Relaxed surfaces of VN4Ti4 (I4/m)

Miller indices refer to the conventional cell with roughly a = 6.7 Å, c = 4.2 Å. A slab's termination, or an adsorbate's site, needn't be the most stable one. Unless it was free, the lattice is the bulk crystal's, which may come from another functional.

A (001) slab (20 N, 20 Ti and 5 V atoms, net moment 5.9 μB), relaxed in r2SCAN:
45
Lattice="6.6227 0 0 0 6.6227 0 0 0 23.1538" pbc="T T F"
N 2.005 0.7 7.286
N 5.923 2.005 7.286
N 0.7 4.617 7.286
N 4.617 5.923 7.286
V 0 0 7.421
Ti 4.06 1.213 7.457
Ti 1.213 2.562 7.457
Ti 5.41 4.06 7.457
Ti 2.562 5.41 7.457
Ti 2.024 0.706 9.483
N 3.971 1.32 9.466
Ti 5.916 2.024 9.483
N 1.32 2.651 9.466
V 3.311 3.311 9.462
N 5.303 3.971 9.466
Ti 0.706 4.599 9.483
N 2.651 5.303 9.466
Ti 4.599 5.916 9.483
V 0 0 11.577
N 1.984 0.672 11.577
Ti 4.037 1.257 11.577
N 5.951 1.984 11.577
Ti 1.257 2.585 11.577
Ti 5.366 4.037 11.577
N 0.672 4.638 11.577
Ti 2.585 5.366 11.577
N 4.638 5.951 11.577
Ti 2.024 0.706 13.67
N 3.971 1.32 13.688
Ti 5.916 2.024 13.67
N 1.32 2.651 13.688
V 3.311 3.311 13.691
N 5.303 3.971 13.688
Ti 0.706 4.599 13.67
N 2.651 5.303 13.688
Ti 4.599 5.916 13.67
V 0 0 15.733
Ti 4.06 1.213 15.697
Ti 1.213 2.562 15.697
Ti 5.41 4.06 15.697
Ti 2.562 5.41 15.697
N 2.005 0.7 15.867
N 5.923 2.005 15.867
N 0.7 4.617 15.867
N 4.617 5.923 15.867

A (130) slab (20 N, 20 Ti and 5 V atoms, net moment 6.5 μB), relaxed in r2SCAN:
45
Lattice="4.2269 0 0 2.1134 10.4714 0 0 0 23.24" pbc="T T F"
N 2.113 6.317 7.347
N 2.113 10.437 7.339
N 2.113 2.093 7.359
N 4.227 4.178 7.39
Ti 2.113 0.125 7.548
Ti 4.227 2.083 7.538
Ti 4.227 6.182 7.513
Ti 2.113 4.134 7.557
V 2.113 8.391 7.571
N 2.113 0.003 9.515
V 2.113 2.097 9.519
N 2.113 4.175 9.524
Ti 2.113 6.309 9.455
N 4.227 6.273 9.529
Ti 2.113 10.425 9.507
Ti 4.227 4.239 9.578
Ti 4.227 8.339 9.607
N 2.113 8.373 9.551
Ti 2.113 0.043 11.524
N 4.227 0.003 11.637
N 2.113 2.091 11.603
Ti 2.113 4.115 11.586
N 4.227 4.184 11.619
V 4.227 6.283 11.62
N 4.227 8.382 11.621
Ti 4.227 2.051 11.716
Ti 2.113 8.451 11.654
Ti 4.227 4.226 13.634
Ti 2.113 2.141 13.733
N 4.227 2.092 13.725
N 2.113 4.192 13.689
N 4.227 6.293 13.711
Ti 4.227 8.327 13.662
N 2.113 8.391 13.716
V 2.113 10.469 13.721
Ti 2.113 6.257 13.785
Ti 2.113 0.011 15.702
Ti 4.227 1.969 15.692
V 2.113 4.175 15.669
Ti 4.227 6.383 15.727
Ti 2.113 8.432 15.683
N 4.227 8.387 15.85
N 0 0.001 15.881
N 2.113 2.129 15.901
N 2.113 6.249 15.893
